Relaxed point defects in Rb2Hg2PdI8 (C2/m)

Each is one defect in a periodic cell, named by the atoms that it adds and removes. Nearby atoms may have rearranged, and its site needn't be the most stable one. Unless it was free, the lattice is the bulk crystal's, which may come from another functional.

One Hg vacancy (Hg11I48Pd6Rb12), relaxed in r2SCAN+rVV10:
77
Lattice="-12.6846 0 -0.2107 19.0268 -11.5434 0.316 5.6893 0 20.7289" pbc="T T T"
Pd -6.282 -3.85 -0.077
Pd 0.054 -7.679 0.058
I -4.963 -2 1.244
I 1.574 -1.91 1.17
I 7.916 -9.648 1.301
I 1.408 -5.853 1.377
I 7.737 -5.669 1.488
I 14.076 -9.514 1.59
Rb -1.704 -3.873 1.823
Rb 4.616 -7.685 2.013
Rb 10.999 -11.539 2.129
I -1.462 -0.014 2.067
I 10.585 -7.698 3.258
I 4.256 -3.901 3.253
Hg 6.726 -4.063 4.255
Hg 12.786 -7.751 4.812
I -3.563 -3.54 5.071
I 2.697 -7.742 5.236
I 0.209 -4.001 5.152
I 8.925 -11.456 5.332
I 6.618 -7.304 5.275
I 12.764 -11.416 5.417
Hg 8.849 -8.771 6.018
Hg 15.199 -11.433 6.44
Hg 2.561 -3.88 6.355
I 17.775 -11.462 6.932
I 11.123 -7.746 7.369
I 5.011 -3.775 7.362
Rb -8.097 -0.006 8.299
Rb -1.73 -3.936 8.387
Rb 4.682 -7.659 8.483
I -4.761 -1.809 8.86
I 1.492 -5.717 9.008
I 1.44 -2.023 9.024
I 7.799 -9.521 9.142
I 14.242 -9.694 9.214
I 7.821 -5.834 9.181
Pd 9.175 -7.691 10.449
Pd 2.788 -3.859 10.358
Pd 15.528 -11.53 10.568
I -2.238 -1.851 11.639
I 4.106 -5.705 11.715
I 4.133 -2.005 11.685
I 10.509 -9.556 11.787
I 10.486 -5.848 11.818
I 16.79 -9.686 11.974
Rb 7.316 -3.892 12.222
Rb 13.663 -7.658 12.345
Rb 20.059 -11.54 12.458
I 0.67 -3.838 13.464
I 7.02 -7.713 13.562
I -5.615 -0.009 13.688
Hg -2.933 -0.017 14.031
Hg 3.194 -3.839 14.298
Hg 9.55 -7.734 14.375
I 5.53 -3.828 15.577
I 9.385 -3.775 15.643
I -0.739 -0.008 15.565
I 11.871 -7.734 15.686
I 15.73 -7.778 15.759
I 22.051 -11.54 15.862
Hg 11.814 -11.526 16.682
Hg -0.96 -3.749 16.71
Hg 5.375 -7.805 16.848
I 1.571 -3.834 17.538
I 7.918 -7.717 17.638
I 13.858 -11.529 18.463
Rb 7.576 -4.034 18.925
Rb 13.919 -7.536 19.032
Rb 20.234 -11.516 19.258
I -1.904 -2.008 19.291
I 4.438 -5.839 19.396
I 4.354 -1.895 19.416
I 10.79 -5.707 19.501
I 10.7 -9.624 19.551
I 17.124 -9.535 19.633
Pd 12.165 -11.54 20.782

Te in place of one I atom (Hg8I31Pd4Rb8Te, charge -1), relaxed in r2SCAN+rVV10:
52
Lattice="-3.4976 7.6956 10.2591 3.4976 7.6956 -10.2591 -9.1869 0 -10.4698" pbc="T T T"
Hg -5.308 7.517 -16.616
Te -2.878 7.623 -15.553
I -7.018 7.725 -13.498
Rb -7.394 3.869 -12.285
Rb -7.332 11.592 -12.302
Rb -1.029 7.705 -12.104
I -4.183 5.712 -11.661
I -4.18 9.71 -11.678
Pd -2.858 3.858 -10.325
I -7.857 1.894 -9.152
I -7.887 9.594 -9.195
I -7.876 13.578 -9.173
I -7.857 5.913 -9.129
I -1.513 5.698 -9.02
I -1.54 9.717 -8.974
Rb -4.675 7.762 -8.545
I -4.901 3.906 -7.32
I -5.043 11.674 -7.315
I 1.384 7.684 -7.151
Hg -2.53 11.681 -6.443
Hg -8.817 7.178 -6.348
Hg -2.819 3.986 -5.533
I -9.034 11.679 -5.355
I -8.924 4.158 -5.326
I -6.483 7.981 -5.252
I -2.693 7.555 -5.213
I -0.199 11.579 -5.152
I -0.144 3.91 -5.15
Hg -6.592 2.601 -4.913
Hg -0.244 7.542 -4.146
Hg -6.745 11.602 -3.965
I -10.502 7.766 -3.252
I -4.484 3.813 -3.182
I -4.183 11.557 -3.2
Rb -4.559 7.696 -1.924
I -7.665 9.731 -1.465
I -1.344 1.884 -1.355
I -7.668 5.711 -1.432
I -1.306 9.534 -1.445
I -1.306 13.595 -1.377
I -1.348 5.847 -1.325
Pd -6.326 3.863 -0.122
Pd -0.003 0.049 -0.02
Pd -0.012 7.725 -0.034
I -4.992 5.716 1.201
I -5.008 9.693 1.219
Rb -8.15 7.738 1.623
Rb -1.837 11.52 1.725
Rb -1.788 3.839 1.853
I -2.106 7.644 3.131
I -6.179 7.771 5.034
Hg -3.776 7.781 6.193

Te in place of one I atom (Hg8I31Pd4Rb8Te, charge +1), loosely relaxed in r2SCAN+rVV10:
52
Lattice="-3.4976 7.6956 10.2591 3.4976 7.6956 -10.2591 -9.1869 0 -10.4698" pbc="T T T"
Hg -5.487 7.645 -17.404
I -4.7 7.71 -14.812
Te -7.294 7.703 -12.97
Rb -7.316 11.543 -12.388
Rb -7.305 3.81 -12.334
Rb -1.013 7.698 -12.129
I -4.101 5.616 -11.739
I -4.138 9.753 -11.712
Pd -8.97 7.696 -10.753
I -7.67 9.547 -9.351
I -7.753 5.85 -9.252
I -1.462 5.604 -9.081
I -7.822 1.9 -9.046
I -1.539 9.755 -9.037
I -7.812 13.506 -9.049
Rb -4.563 7.664 -8.612
I 0.985 7.77 -7.254
I -5 11.611 -7.251
I -4.975 3.868 -7.225
Hg -2.486 11.591 -6.379
Hg -2.506 4.119 -6.234
Hg -8.897 7.582 -6.207
I -8.945 4.127 -5.379
I -8.95 11.234 -5.385
I -2.615 7.538 -5.253
I -6.405 7.658 -5.275
I -0.079 3.842 -5.163
I -0.121 11.631 -5.149
Hg -0.03 7.612 -4.355
Hg -6.645 4.173 -4.001
Hg -6.638 11.267 -4.049
I -10.569 7.665 -3.31
I -4.121 11.498 -3.176
I -4.127 3.911 -3.128
Rb -4.476 7.719 -1.902
I -7.666 5.744 -1.455
I -1.243 9.54 -1.474
I -7.689 9.625 -1.411
I -1.237 1.842 -1.298
I -1.304 5.833 -1.344
I -1.251 13.56 -1.277
Pd -12.606 7.704 -0.161
Pd -6.353 3.898 -0.088
Pd -6.321 11.473 -0.1
I -5.023 5.738 1.258
I -4.986 9.656 1.264
Rb -1.853 3.936 1.801
Rb -8.082 7.762 1.752
Rb -1.793 11.411 1.756
I -2.034 7.699 2.972
I -6.266 7.709 5.064
Hg -3.874 7.642 6.211

Te in place of one I atom (Hg8I31Pd4Rb8Te, atomic moments summing to 0.7 μB), loosely relaxed in r2SCAN+rVV10:
52
Lattice="-3.4976 7.6956 10.2591 3.4976 7.6956 -10.2591 -9.1869 0 -10.4698" pbc="T T T"
I -3.065 7.944 -15.458
Hg -5.824 8.358 -15.194
Te -7.436 7.332 -13.129
Rb -7.38 3.614 -12.26
Rb -7.311 11.768 -12.258
Rb -1.061 7.651 -12.185
I -4.187 5.68 -11.751
I -4.144 9.739 -11.753
Pd -9 7.692 -10.749
Pd -2.864 3.843 -10.369
Pd 3.453 7.684 -10.209
I -7.724 9.571 -9.367
I -7.757 5.854 -9.253
I -7.869 1.842 -9.138
I -7.895 13.552 -9.088
I -1.543 5.683 -9.012
I -1.48 9.696 -9.043
Rb -4.6 7.783 -8.618
I -4.994 3.824 -7.356
I -5.003 11.601 -7.292
I 1.557 7.761 -6.922
Hg -8.876 7.819 -6.51
Hg -2.46 11.626 -6.483
Hg -2.576 4.089 -6.202
I -9.002 11.519 -5.354
I -9.019 3.748 -5.295
I -2.791 7.475 -5.341
I -6.511 7.737 -5.327
I -0.113 3.833 -5.173
I -0.158 11.602 -5.129
Hg -6.432 3.284 -4.512
Hg -0.222 7.37 -4.486
Hg -6.674 11.468 -4.054
I -10.561 7.681 -3.437
I -4.133 3.83 -3.212
I -4.148 11.516 -3.199
Rb -4.494 7.738 -1.936
I -7.584 5.709 -1.502
I -1.245 9.533 -1.515
I -7.657 9.677 -1.465
I -1.359 1.817 -1.343
I -1.35 13.534 -1.33
I -1.409 5.787 -1.243
Pd -6.279 3.863 -0.154
I -4.99 5.703 1.23
I -5.049 9.697 1.235
Rb -8.222 7.636 1.642
Rb -1.808 11.516 1.734
Rb -1.774 3.819 1.851
I -2.085 7.764 2.833
I -6.244 7.698 5.002
Hg -3.978 7.739 6.411

Te in place of one I atom (Hg8I31Pd4Rb8Te, charge +2, atomic moments summing to 0.7 μB), loosely relaxed in r2SCAN+rVV10:
52
Lattice="-3.4976 7.6956 10.2591 3.4976 7.6956 -10.2591 -9.1869 0 -10.4698" pbc="T T T"
Hg -5.211 7.799 -16.847
I -2.932 7.707 -15.49
Te -7.533 7.635 -12.507
Rb -7.34 3.72 -12.31
Rb -7.324 11.692 -12.293
Rb -0.989 7.689 -12.205
I -4.137 5.681 -11.855
I -4.162 9.692 -11.764
Pd -9.181 0.011 -10.472
Pd -9.173 7.722 -10.419
Pd -2.853 11.523 -10.377
I -7.731 5.823 -9.165
I -7.681 9.614 -9.242
I -7.885 1.85 -9.103
I -1.555 5.714 -9.09
I -7.914 13.562 -9.075
I -1.547 9.649 -9.042
Rb -4.585 7.689 -8.572
I -4.972 11.585 -7.356
I -5.016 3.862 -7.308
I 1.34 7.701 -6.824
Hg -2.513 11.548 -6.351
Hg -2.549 3.954 -6.316
Hg -8.931 7.957 -6.174
I -8.971 11.35 -5.406
I -9.021 3.777 -5.327
I -6.43 7.677 -5.274
I -2.584 7.615 -5.246
I -0.162 3.821 -5.142
I -0.159 11.602 -5.116
Hg -6.624 3.875 -4.178
Hg -0.204 7.668 -3.981
Hg -6.66 11.463 -4.04
I -10.519 7.675 -3.53
I -4.165 3.842 -3.15
I -4.128 11.526 -3.186
Rb -4.529 7.743 -1.967
I -7.63 5.689 -1.488
I -7.671 9.682 -1.484
I -1.274 1.845 -1.396
I -1.29 13.576 -1.385
I -1.376 9.625 -1.236
I -1.426 5.806 -1.147
Pd -6.351 11.545 -0.159
I -4.963 5.664 1.168
I -5.057 9.708 1.21
Rb -8.151 7.7 1.655
Rb -1.853 11.658 1.83
Rb -1.811 3.739 1.893
I -1.745 7.768 2.46
I -6.204 7.674 4.939
Hg -3.955 7.644 6.339

Rh in place of one Pd atom (Hg8I32Pd3Rb8Rh, charge +1), loosely relaxed in r2SCAN+rVV10:
52
Lattice="-3.4976 7.6956 10.2591 3.4976 7.6956 -10.2591 -9.1869 0 -10.4698" pbc="T T T"
Rh -5.685 7.704 -20.699
Hg -5.345 8.075 -16.695
I -2.978 7.721 -15.493
I -7.011 7.69 -14.005
Rb -7.345 3.908 -12.28
Rb -7.339 11.474 -12.275
Rb -1.087 7.729 -12.138
I -4.171 5.678 -11.735
I -4.195 9.687 -11.688
Pd -2.859 11.546 -10.371
Pd -2.858 3.848 -10.349
I -7.69 1.883 -9.232
I -7.767 13.477 -9.194
I -7.946 5.845 -9.086
I -1.566 5.713 -9.002
I -7.978 9.516 -9.028
I -1.582 9.713 -8.967
Rb -4.714 7.68 -8.6
I 1.846 7.732 -8.09
I -5.03 3.837 -7.285
I -5.056 11.523 -7.275
Hg -8.758 7.886 -6.488
Hg -2.532 3.867 -6.361
Hg -2.56 11.411 -6.359
I -9.013 3.738 -5.372
I -2.758 7.732 -5.285
I -9.036 11.344 -5.295
I -6.451 7.617 -5.198
I -0.165 3.928 -5.134
I -0.193 11.525 -5.117
Hg -6.629 3.821 -4.146
Hg -6.676 11.475 -4.047
Hg -0.488 7.706 -3.896
I -4.152 3.848 -3.175
I -4.163 11.557 -3.167
I -11.045 7.684 -2.345
Rb -4.508 7.718 -1.878
I -7.624 5.676 -1.531
I -1.259 5.878 -1.438
I -1.258 9.544 -1.399
I -7.651 9.674 -1.428
I -1.428 1.908 -1.243
I -1.49 13.531 -1.206
Pd -0.018 7.693 0.004
I -5.022 5.706 1.212
I -5.023 9.712 1.27
Rb -8.111 7.637 1.695
Rb -1.864 3.956 1.815
Rb -1.865 11.518 1.844
I -2.208 7.659 3.567
I -6.244 7.696 5.049
Hg -3.913 7.622 6.331

Rh in place of one Pd atom (Hg8I32Pd3Rb8Rh, charge -1), loosely relaxed in r2SCAN+rVV10:
52
Lattice="-3.4976 7.6956 10.2591 3.4976 7.6956 -10.2591 -9.1869 0 -10.4698" pbc="T T T"
Rh -5.729 7.755 -20.474
Hg -5.581 7.031 -16.307
I -2.951 7.942 -15.458
I -7.111 7.542 -13.971
Rb -7.426 4.001 -12.311
Rb -7.361 11.554 -12.25
Rb -1.023 7.659 -12.091
I -4.208 9.722 -11.69
I -4.171 5.739 -11.648
Pd -9.162 7.71 -10.51
Pd -2.894 3.87 -10.274
Pd -2.882 11.552 -10.336
I -7.736 1.991 -9.165
I -7.87 9.6 -9.189
I -7.86 5.925 -9.067
I -1.56 9.703 -8.99
I -1.534 5.688 -8.942
I -7.913 13.658 -8.789
Rb -4.684 7.772 -8.479
I 1.726 7.895 -7.968
I -4.9 3.922 -7.209
I -5.019 11.631 -7.224
Hg -8.944 7.275 -6.315
Hg -2.51 11.839 -6.348
Hg -0.156 7.998 -5.803
Hg -2.716 4.607 -5.627
I -9.032 4.089 -5.29
I -8.991 11.491 -5.318
I -0.178 3.752 -5.15
I -6.587 7.797 -5.17
I -2.936 7.487 -5.099
I -0.149 11.52 -5.127
Hg -6.508 3.18 -4.7
Hg -6.697 11.281 -3.917
I -4.325 3.786 -3.098
I -10.565 7.674 -3.092
I -4.154 11.431 -3.115
Rb -4.528 7.687 -1.766
I -1.247 9.488 -1.479
I -7.716 5.726 -1.36
I -7.703 9.744 -1.409
I -1.289 1.828 -1.327
I -1.351 5.831 -1.278
I -1.292 13.526 -1.142
I -5.048 5.693 1.276
I -5.068 9.685 1.277
Rb -8.162 7.759 1.736
Rb -1.882 11.327 1.747
Rb -1.773 3.955 1.82
I -2.224 7.637 3.185
I -6.173 7.529 5.094
Hg -3.894 7.759 6.463

Rh in place of one Pd atom (Hg8I32Pd3Rb8Rh, charge +3), loosely relaxed in r2SCAN+rVV10:
52
Lattice="-3.4976 7.6956 10.2591 3.4976 7.6956 -10.2591 -9.1869 0 -10.4698" pbc="T T T"
Hg -5.476 8.358 -16.649
I -3.022 7.972 -15.458
I -6.971 7.759 -13.981
Rb -7.36 3.913 -12.336
Rb -7.408 11.513 -12.255
Rb -1.086 7.635 -12.209
I -4.167 5.682 -11.735
I -4.353 9.639 -11.544
Pd -9.182 7.696 -10.463
Rh 3.488 7.696 -10.263
I -7.733 1.88 -9.227
I -7.805 13.488 -9.16
I -7.929 9.541 -9.061
I -1.423 9.632 -9.086
I -1.541 5.682 -9.019
I -7.932 5.858 -9.047
Rb -4.691 7.6 -8.521
I 1.85 7.742 -8.125
I -4.435 11.594 -8.147
I -4.954 3.916 -6.978
Hg -8.728 7.73 -6.692
Hg -2.341 4.389 -6.409
Hg -2.741 12.08 -5.99
I -9.094 11.549 -5.393
I -9.029 3.797 -5.336
I -2.68 7.605 -5.299
I -6.503 7.829 -5.183
I -0.094 3.919 -5.082
I -0.179 11.589 -5.126
Hg -6.468 3.313 -4.479
Hg -6.863 10.991 -4.073
Hg -0.457 7.605 -3.793
I -4.249 11.484 -3.494
I -4.751 3.797 -2.341
I -11.042 7.648 -2.334
Rb -4.49 7.796 -1.954
I -7.645 9.699 -1.458
I -7.753 5.754 -1.392
I -1.244 5.851 -1.397
I -1.251 9.532 -1.404
I -1.398 1.919 -1.3
I -1.471 13.497 -1.234
Pd -6.337 3.845 -0.111
Pd -6.346 11.54 -0.108
I -4.828 5.755 1.055
I -5.037 9.701 1.268
Rb -8.112 7.749 1.725
Rb -1.778 3.872 1.796
Rb -1.833 11.448 1.866
I -2.222 7.641 3.548
I -6.164 7.415 4.98
Hg -3.731 6.966 6.211

One I vacancy (Hg12I47Pd6Rb12, net moment 1 μB), relaxed in r2SCAN+rVV10:
77
Lattice="-12.6846 0 -0.2107 19.0268 -11.5434 0.316 5.6893 0 20.7289" pbc="T T T"
Pd -0.872 -0.277 0.421
I -4.944 -2.059 1.201
I 1.273 -5.788 1.336
I 7.675 -5.808 1.412
I 1.24 -1.634 1.477
I 14.024 -9.526 1.579
Rb -1.818 -3.882 1.704
Rb -8.101 -0.054 1.676
Rb 4.449 -7.473 1.917
I 4.199 -3.755 3.143
I 17.156 -11.164 3.203
I 10.484 -7.782 3.254
Hg 12.996 -7.846 4.134
Hg 6.688 -3.797 4.066
Hg 0.394 -0.353 4.2
I -3.623 -3.846 5.054
I 6.516 -7.727 5.226
I 2.635 -7.615 5.206
I 0.177 -3.717 5.151
I 12.92 -11.535 5.31
I 9.162 -11.523 5.403
Hg 2.533 -3.78 6.402
Hg -3.832 -0.006 6.368
Hg 8.861 -7.712 6.475
I -1.267 -0.034 7.083
I 5.047 -3.856 7.251
I 11.366 -7.671 7.356
Rb -7.973 0 8.385
Rb -1.635 -3.878 8.505
Rb 4.721 -7.689 8.574
I -4.761 -1.85 8.858
I 1.58 -5.689 8.977
I 1.569 -1.994 9.015
I 7.907 -9.543 9.106
I 7.901 -5.844 9.105
I 14.275 -9.692 9.162
Pd 2.875 -3.85 10.356
Pd 9.207 -7.692 10.464
Pd 15.552 -11.542 10.55
I -2.174 -1.84 11.587
I 4.182 -5.707 11.693
I 4.176 -2.009 11.722
I 10.52 -9.535 11.81
I 10.509 -5.85 11.822
I 16.852 -9.7 11.9
Rb 7.384 -3.843 12.238
Rb 13.714 -7.701 12.331
Rb 20.048 -11.542 12.467
I 0.689 -3.842 13.375
I -5.666 -0.003 13.355
I 7.043 -7.751 13.527
Hg 3.15 -3.89 14.366
Hg -3.245 0.001 14.404
Hg 9.492 -7.858 14.551
I 5.524 -3.957 15.546
I -0.822 -0.002 15.468
I 9.283 -3.816 15.605
I 15.679 -7.712 15.692
I 11.884 -7.618 15.685
I 22.084 -11.351 15.8
Hg -0.987 -3.959 16.482
Hg 5.394 -7.596 16.612
Hg 11.524 -11.411 17.271
I 1.464 -3.858 17.479
I 7.823 -7.712 17.666
I 14.17 -11.447 17.803
Rb 1.166 -0.005 18.807
Rb 13.844 -7.747 19.002
Rb 7.544 -3.782 18.988
I 4.339 -2.001 19.129
I 4.377 -5.885 19.347
I -1.935 -2.03 19.304
I 10.725 -5.705 19.446
I 10.622 -9.655 19.699
I 17.035 -9.555 19.658
Pd 5.696 -7.691 20.727
Pd 12.077 -3.906 20.801

One interstitial H atom (HHg8I32Pd4Rb8, charge +1), loosely relaxed in r2SCAN+rVV10:
53
Lattice="-3.4976 7.6956 10.2591 3.4976 7.6956 -10.2591 -9.1869 0 -10.4698" pbc="T T T"
Hg -5.24 7.71 -16.866
I -2.97 7.688 -15.48
I -7.079 7.616 -13.43
Rb -7.303 3.807 -12.266
Rb -7.298 11.538 -12.296
Rb -0.956 7.732 -12.153
I -4.081 5.679 -11.779
I -4.107 9.68 -11.718
H -8.221 7.692 -11.532
I -7.789 5.824 -9.159
I -7.748 9.576 -9.179
I -7.856 1.84 -9.111
I -1.469 5.707 -9.059
I -7.873 13.527 -9.12
I -1.499 9.724 -8.987
Rb -4.588 7.672 -8.593
I -5.016 3.854 -7.297
I -5.001 11.535 -7.288
I 1.365 7.699 -7.121
Hg -2.5 3.847 -6.406
Hg -2.47 11.574 -6.44
Hg -8.918 7.769 -6.209
I -8.989 3.815 -5.34
I -8.975 11.471 -5.345
I -6.437 7.713 -5.249
I -2.69 7.703 -5.214
I -0.126 11.677 -5.154
I -0.159 4.007 -5.106
Hg -0.244 7.393 -4.232
Hg -6.618 3.849 -4.123
Hg -6.602 11.544 -4.112
I -10.499 7.681 -3.461
I -4.126 3.86 -3.185
I -4.103 11.536 -3.186
Rb -4.537 7.73 -1.894
I -7.632 5.688 -1.475
I -1.232 1.863 -1.379
I -7.637 9.685 -1.425
I -1.232 13.551 -1.402
I -1.361 5.847 -1.255
I -1.351 9.582 -1.271
Pd -12.637 7.698 -0.235
Pd -6.308 3.852 -0.12
Pd -6.298 11.546 -0.118
Pd -0.065 7.717 0.134
I -5.002 5.712 1.221
I -5.026 9.725 1.311
Rb -8.151 7.666 1.673
Rb -1.801 3.807 1.819
Rb -1.801 11.591 1.818
I -1.923 7.746 2.704
I -6.181 7.745 4.976
Hg -3.888 7.474 6.287

One interstitial H atom (HHg8I32Pd4Rb8, charge -1), relaxed in r2SCAN+rVV10:
53
Lattice="-3.4976 7.6956 10.2591 3.4976 7.6956 -10.2591 -9.1869 0 -10.4698" pbc="T T T"
Hg -5.153 7.592 -17.087
I -3.054 8.014 -15.409
I -6.967 7.715 -13.507
Rb -7.387 3.902 -12.227
Rb -1.051 7.764 -12.243
Rb -7.41 11.685 -12.105
I -4.118 5.689 -11.763
I -4.202 9.761 -11.676
Pd -9.179 7.713 -10.455
Pd -2.814 3.867 -10.36
Pd -2.868 11.574 -10.299
H -8.692 14.583 -9.945
I -7.93 1.821 -9.219
I -1.471 5.728 -9.065
I -7.88 5.845 -9.111
I -7.836 9.499 -9.081
I -1.499 9.689 -9.054
Rb -4.648 7.684 -8.619
I -7.568 13.135 -8.504
I -5.015 3.905 -7.341
I 1.366 7.679 -7.176
I -4.882 11.47 -7.134
Hg -2.49 3.928 -6.469
Hg -8.909 7.675 -6.334
Hg -2.498 11.067 -6.033
I -9.142 4.009 -5.319
I -0.153 4.038 -5.181
I -6.472 7.733 -5.221
I -2.649 7.731 -5.195
I -9.075 11.352 -5.211
I -0.031 11.316 -5.059
Hg -0.136 7.873 -4.251
Hg -6.755 4.017 -4.182
Hg -6.603 11.371 -4.22
I -4.294 4.003 -3.236
I -10.49 7.699 -3.244
I -4.202 11.444 -3.052
Rb -4.546 7.68 -1.788
I -1.549 2.208 -1.745
I -7.718 5.759 -1.3
I -1.334 5.922 -1.347
I -1.305 9.581 -1.309
I -7.699 9.708 -1.344
I -1.442 13.552 -1.261
Pd -0.275 0.279 -0.24
I -5.025 5.698 1.315
I -5.016 9.734 1.317
Rb -1.837 3.847 1.715
Rb -8.148 7.748 1.842
Rb -1.761 11.522 1.858
I -2.173 7.66 3.116
I -6.067 7.468 5.04
Hg -3.944 7.843 6.672

One interstitial H atom (HHg8I32Pd4Rb8, atomic moments summing to 0.8 μB), loosely relaxed in r2SCAN+rVV10:
53
Lattice="-3.4976 7.6956 10.2591 3.4976 7.6956 -10.2591 -9.1869 0 -10.4698" pbc="T T T"
Hg -5.385 7.644 -16.652
I -2.996 7.604 -15.48
I -7.026 7.674 -13.532
Rb -7.38 11.564 -12.257
Rb -7.351 3.835 -12.196
Rb -1.019 7.695 -12.11
I -4.216 9.609 -11.751
I -4.163 5.679 -11.736
Pd -9.187 7.723 -10.457
Pd -2.872 3.868 -10.33
Pd 3.478 7.726 -10.22
H -3.768 11.566 -9.499
I -7.861 1.862 -9.085
I -7.874 5.884 -9.087
I -7.887 9.58 -9.118
I -7.878 13.576 -9.089
I -1.584 5.748 -8.998
I -1.447 9.659 -8.951
Rb -4.694 7.745 -8.577
I -4.959 11.539 -7.38
I 1.335 7.782 -7.184
I -5.02 3.874 -7.109
Hg -2.394 11.478 -6.577
Hg -8.862 7.815 -6.454
Hg -2.449 3.798 -6.416
I -9.061 3.811 -5.362
I -9.009 11.474 -5.311
I -6.487 7.728 -5.239
I -2.726 7.686 -5.194
I -0.159 3.975 -5.06
I -0.164 11.681 -5.116
Hg -6.719 3.992 -4.097
Hg -6.653 11.692 -4.094
Hg -0.318 7.629 -4.049
I -10.549 7.692 -3.263
I -4.163 11.582 -3.195
I -4.36 3.89 -2.784
Rb -4.506 7.799 -1.881
I -7.74 5.81 -1.616
I -1.314 9.554 -1.359
I -7.66 9.683 -1.38
I -1.341 1.865 -1.325
I -1.311 5.87 -1.325
I -1.356 13.589 -1.307
Pd -6.19 3.875 -0.349
I -4.961 5.796 1.207
I -5.074 9.755 1.348
Rb -8.211 7.674 1.677
Rb -1.794 3.933 1.813
Rb -1.861 11.596 1.782
I -2.176 7.768 3.087
I -6.238 7.84 5.075
Hg -3.839 7.793 6.225

One interstitial H atom (HHg8I32Pd4Rb8, charge +1), relaxed in HSE06:
53
Lattice="-3.4976 7.6956 10.2591 3.4976 7.6956 -10.2591 -9.1869 0 -10.4698" pbc="T T T"
Hg -5.238 7.72 -16.886
I -2.983 7.692 -15.509
I -7.106 7.608 -13.412
Rb -7.279 3.791 -12.251
Rb -7.283 11.556 -12.283
Rb -0.957 7.739 -12.15
I -4.06 5.667 -11.776
I -4.089 9.687 -11.711
H -8.238 7.692 -11.551
I -7.786 5.846 -9.169
I -7.748 9.55 -9.207
I -7.873 1.835 -9.122
I -1.496 5.703 -9.07
I -7.886 13.55 -9.119
I -1.525 9.726 -8.99
Rb -4.593 7.667 -8.598
I -5.006 3.87 -7.269
I -4.995 11.542 -7.263
I 1.368 7.714 -7.062
Hg -2.471 11.581 -6.456
Hg -2.493 3.861 -6.429
Hg -8.915 7.775 -6.224
I -8.976 3.81 -5.314
I -6.453 7.719 -5.271
I -8.969 11.455 -5.305
I -2.686 7.692 -5.198
I -0.145 11.681 -5.172
I -0.165 4.027 -5.142
Hg -0.252 7.403 -4.232
Hg -6.619 3.844 -4.101
Hg -6.608 11.539 -4.092
I -10.502 7.66 -3.487
I -4.129 3.852 -3.206
I -4.115 11.524 -3.205
Rb -4.537 7.732 -1.887
I -7.605 5.666 -1.482
I -1.213 1.846 -1.389
I -7.614 9.689 -1.416
I -1.221 13.567 -1.399
I -1.311 9.554 -1.261
I -1.347 5.869 -1.241
Pd -12.638 7.7 -0.235
Pd -6.306 3.848 -0.12
Pd -6.304 11.544 -0.113
Pd -0.052 7.706 0.132
I -5.022 5.702 1.214
I -5.05 9.735 1.313
Rb -8.15 7.66 1.663
Rb -1.816 3.802 1.793
Rb -1.822 11.592 1.805
I -1.906 7.747 2.718
I -6.172 7.738 5.005
Hg -3.888 7.492 6.307

One interstitial H atom (HHg8I32Pd4Rb8, atomic moments summing to 0.8 μB), relaxed in HSE06:
53
Lattice="-3.4976 7.6956 10.2591 3.4976 7.6956 -10.2591 -9.1869 0 -10.4698" pbc="T T T"
Hg -5.303 7.744 -16.833
I -2.984 7.695 -15.552
I -7.06 7.645 -13.479
Rb -7.302 3.889 -12.235
Rb -7.298 11.496 -12.236
Rb -0.968 7.729 -12.146
I -4.081 5.678 -11.755
I -4.101 9.684 -11.697
H -8.287 7.672 -11.319
I -7.844 1.818 -9.167
I -1.49 5.695 -9.075
I -7.752 9.637 -9.056
I -7.883 13.562 -9.132
I -7.778 5.744 -9.007
I -1.527 9.719 -9.001
Rb -4.642 7.667 -8.599
I -4.943 3.864 -7.283
I -4.953 11.554 -7.276
I 1.352 7.75 -7.116
Hg -8.774 7.727 -6.52
Hg -2.467 3.795 -6.359
Hg -2.473 11.644 -6.367
I -8.999 3.713 -5.309
I -8.995 11.529 -5.302
I -0.092 3.865 -5.197
I -6.455 7.702 -5.246
I -2.656 7.681 -5.218
I -0.1 11.689 -5.193
Hg -6.618 3.777 -4.158
Hg -6.615 11.6 -4.15
Hg -0.42 7.637 -3.797
I -10.465 7.641 -3.567
I -4.152 3.844 -3.212
I -4.146 11.534 -3.206
Rb -4.499 7.722 -1.895
I -7.601 5.656 -1.503
I -1.196 1.828 -1.445
I -1.334 9.602 -1.38
I -7.625 9.702 -1.438
I -1.229 13.56 -1.413
I -1.362 5.786 -1.338
Pd -12.63 7.693 -0.263
Pd -6.304 3.843 -0.125
Pd -6.302 11.544 -0.126
Pd -0.14 7.695 0.258
I -5.011 5.698 1.194
I -5.024 9.717 1.249
Rb -8.141 7.666 1.619
Rb -1.802 3.784 1.743
Rb -1.799 11.587 1.75
I -1.923 7.724 2.644
I -6.158 7.698 4.993
Hg -3.867 7.601 6.33

One interstitial H atom (HHg8I32Pd4Rb8, charge -1), relaxed in HSE06:
53
Lattice="-3.4976 7.6956 10.2591 3.4976 7.6956 -10.2591 -9.1869 0 -10.4698" pbc="T T T"
Hg -5.138 7.606 -17.12
I -3.064 8.029 -15.431
I -6.977 7.713 -13.518
Rb -7.379 3.908 -12.211
Rb -1.045 7.763 -12.231
Rb -7.396 11.693 -12.084
I -4.104 5.678 -11.748
I -4.186 9.776 -11.667
Pd -2.825 3.867 -10.35
Pd -9.18 7.707 -10.449
Pd -2.866 11.574 -10.299
H -8.729 14.604 -9.964
I -7.948 1.813 -9.218
I -1.498 5.727 -9.073
I -7.905 5.855 -9.103
I -7.85 9.483 -9.092
I -1.522 9.709 -9.043
Rb -4.668 7.675 -8.64
I -7.578 13.12 -8.457
I -5.002 3.92 -7.314
I 1.388 7.693 -7.148
I -4.864 11.45 -7.104
Hg -2.485 3.93 -6.481
Hg -8.906 7.688 -6.353
Hg -2.469 11.115 -6.067
I -9.146 4.011 -5.289
I -0.16 4.036 -5.215
I -6.493 7.721 -5.243
I -2.634 7.75 -5.181
I -9.068 11.341 -5.168
I -0.025 11.316 -5.078
Hg -6.766 3.998 -4.171
Hg -0.143 7.83 -4.231
Hg -6.617 11.37 -4.183
I -4.31 4.02 -3.253
I -10.502 7.691 -3.273
I -4.207 11.428 -3.085
I -1.545 2.211 -1.78
Rb -4.515 7.685 -1.775
I -7.69 5.736 -1.315
I -1.325 5.933 -1.333
I -1.272 9.563 -1.307
I -7.68 9.709 -1.332
I -1.403 13.549 -1.257
Pd -0.274 0.301 -0.264
I -5.042 5.682 1.313
I -5.039 9.746 1.312
Rb -1.846 3.839 1.711
Rb -8.165 7.729 1.821
Rb -1.762 11.535 1.829
I -2.164 7.664 3.133
I -6.062 7.471 5.06
Hg -3.946 7.818 6.677
